Relaxed structures: amorphous Si12Ge9Te41S38

A learned potential made each cell by melting and quenching, and DFT then relaxed it at 0 K.

A cell of the glass, with its volume free (9 Ge, 38 S, 12 Si and 41 Te atoms), relaxed in r2SCAN+rVV10:
100
Lattice="14.6167 0 0 0 14.6167 0 0 0 14.6167" pbc="T T T"
S 7.39 2.449 0.069
S 7.837 6.034 0.44
Te 1.229 7.027 0.369
Ge 5.234 2.629 0.629
Te 7.658 13.01 0.592
Ge 10.055 6.233 0.779
Ge 2.639 9.192 0.767
S 6.596 9.408 0.782
Te 12.079 12.913 0.789
Te 0.716 10.95 1.098
Te 12.435 1.09 1.161
S 1.428 2.53 1.248
S 4.67 4.735 1.188
Si 0.324 0.663 1.286
Si 7.817 7.83 1.564
S 9.892 8.305 1.655
Te 13.169 4.117 1.779
S 4.172 12.986 2.037
Te 8.447 0.216 2.427
Te 10.486 4.268 2.361
S 4.867 1.777 2.636
Ge 2.062 12.488 2.625
S 3.63 8.684 2.741
Si 5.681 9.222 2.715
Si 4.546 3.839 3.117
S 0.628 14.178 3.08
S 6.842 7.585 3.444
Te 14.208 6.527 3.832
S 6.157 10.841 4.019
Si 4.584 12.272 4.018
S 2.727 4.394 4.067
Te 9.569 13.047 4.244
Te 12.91 10.552 4.293
S 2.618 11.705 4.65
Te 14.098 2.345 4.807
S 5.87 4.27 4.756
Te 11.431 0.459 4.889
Te 0.395 8.906 4.99
S 9.461 9.336 5.168
S 5.367 13.797 5.286
Te 9.564 2.382 5.719
Si 3.995 4.065 5.755
Te 14.114 4.736 6.08
S 8.567 6.034 6.22
Te 11.049 10.849 6.318
Te 11.007 5.719 6.469
S 3.564 2.166 6.622
Ge 8.376 8.177 6.715
S 6.124 8.382 6.723
Te 13.455 13.213 6.672
Si 5.614 12.845 7.21
Te 7.546 0.955 7.442
S 7.383 11.633 7.405
S 3.761 5.3 7.469
S 4.161 11.266 7.548
Te 13.501 7.597 7.861
Si 5.94 10.147 7.899
Te 13.671 1.024 8.06
Te 10.607 3.554 8.244
Si 3.136 3.423 8.283
Te 0.263 11.401 8.34
S 5.527 14.356 8.646
S 9.179 8.8 8.728
Te 1.47 8.305 8.814
S 1.095 3.491 8.936
Te 9.933 0.372 9.017
S 7.002 5.886 9.451
Te 12.588 10.959 9.812
Ge 7.473 8.01 9.94
S 5.802 9.493 9.943
S 4.05 2.746 10.075
Te 1.321 14.25 10.084
Te 12.27 7.092 10.281
Te 12.512 4.34 10.415
Te 12.628 0.66 10.597
Ge 1.936 2.173 10.569
Te 2.071 6.579 10.793
Ge 8.578 0.119 11.263
S 6.812 1.51 11.308
Te 7.442 12.417 11.295
Te 3.525 13.191 11.425
Si 7.452 5.612 11.517
Te 2.091 10.788 11.919
S 8.982 4.197 12.038
S 7.967 7.614 12.086
Te 9.772 11.14 12.164
Te 13.363 12.007 12.294
S 5.783 4.629 12.42
S 1.204 3.03 12.521
Si 7.261 3.095 12.649
Te 0.237 7.938 12.595
S 10.093 0.48 12.88
Te 4.169 9.66 13.315
Te 12.589 4.322 13.533
S 4.157 1.516 13.631
S 11.558 6.489 13.749
Te 12.461 9.8 13.659
Ge 9.922 13.089 13.945
Si 2.061 1.741 13.988
S 1.177 14.403 14.139

A cell of the glass, with its volume free (9 Ge, 38 S, 12 Si and 41 Te atoms), relaxed in r2SCAN+rVV10:
100
Lattice="14.6828 0 0 0 14.6828 0 0 0 14.6828" pbc="T T T"
S 4.74 13.663 0.115
Te 11.803 1.283 0.532
S 6.712 1.832 0.478
S 2.162 6.693 0.522
S 7.814 10.548 0.484
Si 4.716 1.083 0.605
Si 9.494 9.213 0.561
S 0.653 10.06 0.892
Te 13.304 13.161 0.898
Te 11.256 4.088 1.139
S 11.346 10.092 1.189
Te 1.105 14.353 1.54
Te 9.696 14.631 1.674
S 8.687 7.8 1.941
Te 0.292 2.245 2.152
S 5.215 8.718 2.211
Si 7.24 9.349 2.168
Si 4.894 13.638 2.245
Te 8.791 4.174 2.326
S 3.986 0.85 2.612
S 6.898 13.708 2.998
S 4.116 11.973 3.299
Te 12.784 4.443 3.502
S 5.155 3.705 3.721
Te 10.615 13.151 3.865
S 3.427 6.717 4.14
S 7.629 10.253 4.053
Te 13.768 10.756 4.216
Ge 6.196 11.969 4.186
Te 13.382 1.578 4.329
Si 5.039 8.127 4.277
Te 12.87 8.081 4.343
Te 9.231 2.406 4.418
Te 0.331 13.826 4.708
Si 4.968 5.461 4.915
S 6.608 6.832 4.936
Te 10.315 8.349 5.413
S 2.419 2.088 5.525
Si 4.411 2.849 5.53
S 4.319 9.508 5.746
Te 10.323 4.238 6.222
Te 9.696 14.345 6.199
S 5.389 1.156 6.331
S 6.398 12.464 6.319
Te 13.735 5.604 6.425
Te 10.483 10.863 6.508
Te 0.322 10.689 6.686
S 4.59 4.573 6.799
Te 1.33 7.082 6.905
Si 3.355 0.806 6.968
S 3.049 13.39 7.111
Ge 5.875 10.427 7.163
Te 13.656 13.366 7.193
Te 11.79 0.819 7.791
Te 7.976 9.107 7.994
Te 14.326 3.501 8.215
Te 12.93 9.576 8.314
Te 8.563 4.202 8.445
Te 10.72 7.098 8.501
Te 7.972 1.467 8.822
S 2.752 1.433 8.911
S 4.399 10.73 8.874
Te 6.159 7.166 8.954
Ge 2.583 13.912 9.249
Te 0.298 7.966 9.287
S 7.193 12.966 9.259
Te 10.87 13.01 9.621
Te 1.512 4.653 9.881
Si 5.445 12.068 10.142
Te 0.38 12.88 10.101
Ge 10.8 3.45 10.218
Te 11.795 5.942 10.746
S 4.139 13.594 10.842
Te 13.029 1.65 10.919
Te 7.595 6.586 11.212
Ge 7.973 12.611 11.341
Ge 8.02 1.709 11.409
S 9.851 11.476 11.367
S 5.998 2.744 11.569
S 6.273 11.248 11.924
Te 11.596 14.306 12.014
S 3.833 5.594 12.128
S 9.532 3.142 12.174
Te 0.436 4.309 12.375
S 1.482 8.295 12.411
Te 0.698 1.576 12.569
Te 1.793 12.305 12.579
S 7.852 14.468 12.61
S 13.012 10.278 12.712
Si 5.682 6.469 12.793
Si 3.065 7.208 13.322
S 10.172 8.306 13.437
S 4.883 8.323 13.484
Ge 5.757 3.237 13.715
Ge 14.504 11.445 13.974
Si 12.063 9.026 14.145
S 3.638 2.562 14.226
S 6.385 5.27 14.433
S 13.239 7.274 14.549
Ge 0.618 8.137 14.475

A cell of the glass, with its volume free (9 Ge, 38 S, 12 Si and 41 Te atoms), relaxed in r2SCAN+rVV10:
100
Lattice="14.6183 0 0 0 14.6183 0 0 0 14.6183" pbc="T T T"
Te 13.467 13.203 0.142
S 6.239 13.056 0.338
Si 10.195 9.783 0.452
Te 11.438 2.33 0.776
S 9.886 11.87 0.845
Si 7.403 5.324 0.892
Si 5.482 11.156 1.034
Te 2.646 7.188 1.231
Te 12.086 6.412 1.415
Te 14.466 10.549 1.665
Te 0.299 3.679 1.896
S 3.526 11.233 1.879
S 6.814 3.58 2.012
Te 2.91 4.534 1.978
Te 12.496 14.565 2.342
S 6.887 10.271 2.394
Te 4.106 1.188 2.485
S 8.082 6.519 2.512
Te 10.907 8.64 2.56
Ge 8.448 11.864 2.559
Te 11.041 4.295 2.933
S 7.74 13.915 3.109
Te 0.478 8.25 3.202
Te 1.924 14.456 3.443
Si 7.102 4.975 3.619
Te 13.347 12.03 3.815
Ge 3.287 12.323 3.836
S 5.174 5.641 4.231
Te 14.572 4.909 4.451
S 9.593 11.588 4.48
S 4.143 8.632 4.676
S 10.29 0.635 4.852
S 10.948 6.219 4.936
Si 8.933 13.597 4.869
Ge 1.831 3.066 5.043
S 5.125 12.118 5.137
S 7.988 3.905 5.227
S 2.013 11.087 5.241
Te 13.958 1.809 5.379
S 7.64 8.088 5.371
Te 13.482 9.074 5.375
Si 5.634 7.34 5.456
Si 3.952 10.457 5.807
Ge 9.663 5.051 6.192
Te 13.724 13.738 6.381
S 8.104 13.294 6.805
Te 0.321 7.203 6.916
Ge 10.202 1.381 6.982
S 4.037 0.663 7.09
S 10.979 3.461 7.097
S 5.486 6.765 7.498
Ge 7.579 7.537 7.545
Te 1.929 4.08 7.636
Te 7.777 0.888 7.74
Te 10.835 10.249 7.678
S 4.275 9.834 7.796
S 9.08 6.031 8.143
Te 14.279 2.43 8.295
Te 12.08 0.197 8.438
Ge 3.767 2.423 8.488
Te 13.442 10.751 8.47
S 5.717 3.479 8.731
S 2.283 12.625 8.807
Te 13.238 6.362 8.877
S 7.584 9.342 8.862
Si 3.732 14.187 8.897
Si 3.978 11.395 9.2
S 5.454 12.949 9.364
Si 9.552 9.488 9.672
S 3.272 1.122 10.277
Te 10.012 2.523 10.542
S 3.076 5.227 10.506
Ge 5.141 4.611 10.596
Te 14.197 8.301 10.68
Te 13.365 12.515 10.666
S 3.986 10.064 10.847
S 10.164 7.834 10.887
S 6.682 6.239 11.002
Te 14.357 3.289 11.145
S 9.424 10.996 11.161
Te 11.834 4.307 11.599
Te 10.166 0.315 12.201
S 5.817 3.368 12.359
Si 9.956 9.33 12.389
Te 0.236 11.016 12.473
Te 6.369 13.01 12.497
Ge 4.319 11.423 12.585
Si 6.804 5.185 12.838
Te 14.135 0.812 12.977
Te 14.615 6.802 12.961
Te 2.715 6.346 13.054
Te 2.237 12.856 13.123
S 11.701 9.719 13.548
Te 1.78 2.403 13.698
S 8.683 4.899 13.851
S 8.587 8.898 13.959
S 5.028 9.846 14.042
Te 3.948 0.815 14.382
S 5.834 6.256 14.428
Te 9.067 1.109 14.545

A cell of the glass, with its volume free (9 Ge, 38 S, 12 Si and 41 Te atoms), relaxed in r2SCAN+rVV10:
100
Lattice="14.5316 0 0 0 14.5316 0 0 0 14.5316" pbc="T T T"
Te 10.935 11.974 0.114
Te 0.273 2.196 0.405
S 2.061 12.96 0.58
Si 6.679 13.969 0.71
Te 12.957 14.486 0.658
S 8.114 3.721 0.802
S 4.583 3.96 0.874
S 8.681 0.212 1
S 9.013 8.65 1.016
Ge 11.088 9.548 1.015
S 0.642 10.005 1.058
Si 4.874 6.03 1.372
S 3.055 7.103 1.617
Si 6.373 3.874 2.025
Si 8.44 2.022 2.064
Si 6.969 11.637 2.09
Si 1.215 11.766 2.112
Te 12.979 5.254 2.609
S 5.861 13.349 2.619
S 6.242 9.72 2.686
Si 0.983 2.206 2.769
S 10.674 6.017 2.781
Si 8.365 9.464 2.865
S 2.578 0.795 3.029
S 6.201 5.757 3.026
S 8.91 11.528 3.018
S 12.016 9.39 3.058
S 6.63 2.13 3.206
S 10.266 2.234 3.163
S 14.14 12.559 3.269
S 1.587 4.189 3.423
S 2.646 11.495 3.711
Si 10.914 7.785 3.928
S 14.016 1.862 4.272
S 0.9 7.565 4.303
S 8.923 8.303 4.557
Ge 13.669 6.325 4.852
Si 0.954 12.045 4.864
Si 9.59 2.467 5.185
Si 0.678 3.382 5.196
Ge 2.596 0.597 5.257
S 8.913 4.488 5.398
S 4.705 14.504 5.554
Te 4.046 9.051 5.704
S 8.304 0.898 5.829
S 11.942 7.398 5.766
Te 11.415 12.792 5.922
S 5.454 3.494 6.084
Ge 1.494 8.779 6.091
S 0.131 10.578 6.156
S 1.175 13.678 6.208
S 11.305 2.129 6.402
S 2.145 2.461 6.449
S 14.269 4.811 6.442
Te 4.16 6.373 6.356
Te 7.617 11.696 6.37
Ge 7.316 4.43 6.949
Ge 10.146 0.268 6.996
Te 10.231 10.985 7.579
Te 6.78 6.896 7.665
Te 5.304 14.39 7.898
Ge 5.42 2.475 8.1
Te 6.334 10.406 8.382
Te 1.511 7.846 8.521
Te 9.564 7.498 8.587
S 7.487 3.101 8.758
Te 13.446 2.506 9.013
Te 12.863 10.582 9.138
Te 13.382 7.874 9.171
Te 2.021 14.362 9.304
Te 3.477 3.71 9.378
Te 13.792 14.314 9.524
Te 10.039 0.081 9.6
Te 10.139 5.199 9.961
Te 3.424 11.173 10.354
Te 7.655 11.24 10.718
Te 7.486 13.979 10.656
Te 4.706 8.541 10.819
Te 6.002 5.682 10.871
Te 0.415 3.58 11.001
Te 0.931 11.007 11.647
Te 4.661 3.266 11.782
Te 2.577 0.562 11.932
Te 11.889 11.324 11.931
Te 8.461 5.668 12.135
Te 2.458 7.206 12.149
Te 10.868 8.769 12.21
Te 13.28 5.484 12.383
Te 4.641 13.211 12.352
Te 10.268 2.481 12.478
Te 12.321 0.571 12.617
Ge 1.954 10.982 14.034
S 5.441 0.611 14.068
Te 11.285 4.428 14.098
S 12.243 8.251 14.129
Te 0.732 5.845 14.247
Ge 3.784 8.041 14.19
S 4.056 10.232 14.301
S 5.836 7.162 14.373
S 7.125 11.996 14.506

A cell of the glass, with its volume free (9 Ge, 38 S, 12 Si and 41 Te atoms), relaxed in r2SCAN+rVV10:
100
Lattice="14.8209 0 0 0 14.8209 0 0 0 14.8209" pbc="T T T"
Ge 6.21 5.872 0.215
Te 8.407 4.561 0.297
S 7.037 12.66 0.349
S 11.109 2.371 0.389
S 2.197 2.29 0.481
Si 13.2 2.308 0.775
S 10.163 13.484 0.773
S 7.524 1.272 0.89
S 9.333 10.129 0.884
S 6.512 7.874 1.177
S 4.645 4.827 1.425
Si 8.217 14.124 1.372
Te 11.743 7.392 1.53
S 13.812 0.591 1.887
Te 0.956 7.395 1.97
S 13.833 3.853 2.078
Te 0.483 11.425 2.514
Te 2.545 13.281 2.499
Te 2.519 9.429 2.979
S 4.752 1.085 3.118
Ge 6.981 1.292 3.078
Te 13.579 8.694 3.207
Si 14.319 2.133 3.25
S 8.088 14.202 3.506
Te 11.222 10.884 3.817
S 1.493 2.19 3.971
Te 4.552 7.137 4.337
Te 7.482 3.389 4.452
Te 10.133 2.591 4.762
Te 6.848 8.973 4.75
Te 5.222 11.198 4.849
Te 12.42 13.16 4.842
S 12.251 5.889 5.023
S 13.251 2.004 5.109
Ge 4.377 0.567 5.261
Te 2.639 13.459 5.275
Te 0.91 8.843 5.765
Ge 0.437 2.606 5.904
Te 8.902 10.944 5.965
Ge 10.817 4.64 6.222
S 0.746 4.793 6.238
S 6.299 14.701 6.21
S 3.836 2.529 6.279
Te 3.454 8.015 6.68
Te 11.158 9.446 6.661
Te 10.645 13.99 6.737
Ge 13.568 5.656 6.818
Te 8.665 5.906 7.024
S 0.824 1.225 7.588
Te 5.069 11.344 7.631
S 12.261 4.203 7.926
Te 14.105 7.938 7.944
Si 2.856 1.793 8.039
Si 5.805 0.458 8.189
Te 13.854 12.163 8.213
Te 3.17 5.336 8.297
Te 7.642 10.714 8.52
S 6.324 2.505 8.589
S 3.771 14.756 8.633
S 9.787 1.945 9.139
Te 5.731 6.087 9.101
Te 11.3 12.658 9.247
Te 10.391 9.183 9.424
S 7.179 14.325 9.508
S 2.919 3.159 9.617
Te 9.463 6.517 9.56
Si 7.778 1.541 9.777
Te 4.939 8.521 10.135
Te 1.77 9.92 10.299
Te 0.29 12.295 10.644
Te 14.66 4.795 10.748
Te 12.923 6.986 11.13
Si 9.993 2.139 11.242
Te 2.121 5.996 11.59
S 7.932 2.133 11.81
S 4.561 12.295 11.779
S 11.077 3.832 11.943
S 11.149 0.595 12.138
Te 12.188 11.816 12.104
S 2.261 0.363 12.168
Te 9.37 11.862 12.175
Ge 3.088 10.696 12.388
Si 5.397 8.227 12.613
S 7.198 9.36 12.747
S 5.614 6.132 12.87
S 4.434 3.021 12.982
Si 3.295 13.509 13
Te 14.373 8.232 13.133
Si 11.852 2.286 13.212
S 13.935 2.351 13.596
Si 3.312 1.372 13.736
S 3.795 9.068 13.749
S 1.886 12.05 13.714
Te 9.729 6.606 13.812
S 1.919 5.744 14.01
Te 12.162 9.321 14.324
S 4.429 14.539 14.476
Ge 3.304 4.108 14.576
Ge 8.145 8.553 14.622
Si 8.984 11.972 14.636

A cell of the glass, with its volume free (9 Ge, 38 S, 12 Si and 41 Te atoms), relaxed in r2SCAN+rVV10:
100
Lattice="14.775 0 0 0 14.775 0 0 0 14.775" pbc="T T T"
S 5.004 9.58 0.327
Te 13.24 5.484 0.422
S 4.791 3.107 0.629
Te 14.467 3.172 1.139
Si 6.912 9.864 1.263
Te 8.601 4.562 1.418
Si 3.776 4.837 1.363
Te 0.93 10.813 1.42
S 7.135 11.955 1.595
S 5.158 6.359 1.921
Te 13.212 9.872 1.949
Te 10.653 14.646 2.139
Te 13.388 14.254 2.331
Te 2.37 0.71 3.124
Te 10.601 4.108 3.184
S 2.667 4.752 3.193
S 6.969 8.933 3.182
S 2.487 8.293 3.432
Si 3.76 6.565 3.508
Te 6.73 0.543 3.697
Te 9.802 11.785 3.793
Te 4.43 13.819 3.82
S 10.49 7.879 3.852
Ge 12.407 11.22 4.079
Te 10.02 1.593 4.18
Ge 8.864 9.378 4.397
S 13.392 13.091 4.63
S 13.481 6.693 4.716
S 14.672 2.35 4.978
Si 1.841 1.615 5.406
S 4.605 6.899 5.428
Si 11.968 8.05 5.39
Si 3.179 8.49 5.434
S 3.86 10.461 5.926
S 12.55 9.988 5.962
Te 6.265 4.047 6.115
S 3.124 3.139 6.248
S 11.841 3.834 6.159
Te 6.897 1.389 6.338
Te 7.253 11.684 6.435
Si 12.87 5.665 6.494
Te 8.537 5.574 6.661
Te 7.894 8.902 6.771
Te 9.645 13.002 6.827
S 2.004 0.228 7.026
Ge 13.764 2.959 6.955
S 1.735 8.249 6.971
S 11.567 7.153 7.306
S 1.044 11.721 7.507
Si 2.489 10.154 7.554
S 14.496 4.987 7.693
Si 2.869 1.921 7.983
Te 13.174 0.704 8.152
Te 9.625 1.757 8.868
S 5.749 6.182 9.219
S 12.896 11.729 9.172
Te 6.297 12.584 9.154
S 4.432 1.323 9.322
S 1.689 3.026 9.388
S 3.641 10.227 9.36
Si 0.169 11.306 9.405
Te 8.148 5.432 9.45
Te 8.96 13.206 9.646
Te 11.072 3.947 9.829
S 0.374 9.198 9.824
Si 3.207 2.383 10.73
Si 2.328 9.141 10.688
Te 13.693 0.817 10.81
S 2.909 7.105 10.775
Te 9.987 10.016 10.762
S 1.039 12.573 10.897
Ge 5.163 7.258 11.033
Te 12.581 6.571 11.056
Te 8.179 1.28 11.191
Ge 12.105 11.394 11.288
S 5.997 9.32 11.437
S 4.378 3.912 11.65
Te 5.337 12.918 12.06
Te 11.904 2.623 12.212
Te 7.65 3.733 12.326
Te 10.534 7.815 12.386
Te 11.635 13.659 12.515
S 13.439 10.149 12.621
S 7.493 11.976 12.607
S 2.302 9.801 12.718
Ge 0.604 11.271 12.677
Te 2.037 1.426 12.783
Te 14.531 6.561 12.988
S 5.763 6.462 13.074
Ge 6.246 8.584 13.531
Ge 3.433 3.437 13.63
Te 9.902 4.61 13.713
Te 5.301 0.226 13.971
Te 13.417 1.053 14.457
S 2.53 5.298 14.473
S 0.714 12.545 14.507
S 8.191 8.912 14.596
Te 10.686 11.962 14.589
Ge 8.235 12.738 14.583
Te 7.941 0.53 14.712
